Relaxed structures: Mo(110) on Ti-ended Ti2SC(0001) (211 MAX structure)

The metal film is strained to fit the substrate, and the learned potential PET-MAD placed it. DFT then relaxed the substrate's upper half and the film's two nearest planes, with the rest of the film rigid.

The substrate's slab alone (10 C, 10 S and 20 Ti atoms), relaxed in r2SCAN+rVV10:
40
Lattice="-4.7932 2.7673 0 -1.5977 -8.302 0 0 0 29.525" pbc="T T F"
S -4.793 -4.612 5.5
S -1.598 -4.612 5.5
S -3.196 -1.845 5.5
S -4.793 0.923 5.5
S -1.598 0.923 5.5
Ti -1.599 -6.457 7.004
Ti -3.196 -3.69 7.004
Ti -4.794 -0.922 7.004
Ti -1.599 -0.922 7.004
Ti -3.196 1.845 7.004
C -3.196 -5.534 8.258
C -4.793 -2.767 8.258
C -1.598 -2.767 8.258
C -3.196 0 8.258
C 0 0 8.258
Ti -4.793 -4.612 9.351
Ti -1.598 -4.612 9.351
Ti -3.195 -1.845 9.351
Ti -4.793 0.923 9.351
Ti -1.598 0.922 9.351
S -1.598 -6.457 11.041
S -3.195 -3.69 11.041
S -4.793 -0.922 11.041
S -1.598 -0.922 11.041
S -3.195 1.845 11.041
Ti -4.793 -4.612 12.718
Ti -1.598 -4.612 12.718
Ti -3.195 -1.845 12.718
Ti -4.793 0.922 12.718
Ti -1.598 0.922 12.718
C -3.195 -5.535 13.901
C -4.793 -2.768 13.901
C -1.598 -2.768 13.901
C -3.195 0 13.901
C 0 0 13.901
Ti -1.598 -6.457 14.904
Ti -3.196 -3.69 14.904
Ti -4.794 -0.923 14.904
Ti -1.598 -0.923 14.904
Ti -3.196 1.845 14.904

The strained film alone (24 Mo atoms), relaxed in r2SCAN+rVV10:
24
Lattice="-4.7932 2.7673 0 -1.5977 -8.302 0 0 0 29.525" pbc="T T F"
Mo -2.487 -6.075 17.363
Mo -4.883 -4.691 17.363
Mo -1.954 -3.307 17.363
Mo -4.351 -1.924 17.363
Mo -1.421 -0.54 17.363
Mo -3.818 0.844 17.363
Mo -3.952 -6.768 19.421
Mo -6.348 -5.384 19.421
Mo -3.419 -4 19.421
Mo -5.816 -2.617 19.421
Mo -2.887 -1.233 19.421
Mo -5.283 0.151 19.421
Mo -2.486 -6.075 21.611
Mo -4.882 -4.692 21.611
Mo -1.953 -3.308 21.611
Mo -4.35 -1.924 21.611
Mo -1.421 -0.541 21.611
Mo -3.817 0.843 21.611
Mo -3.95 -6.767 23.834
Mo -6.347 -5.383 23.834
Mo -3.418 -4 23.834
Mo -5.814 -2.616 23.834
Mo -2.885 -1.232 23.834
Mo -5.282 0.151 23.834
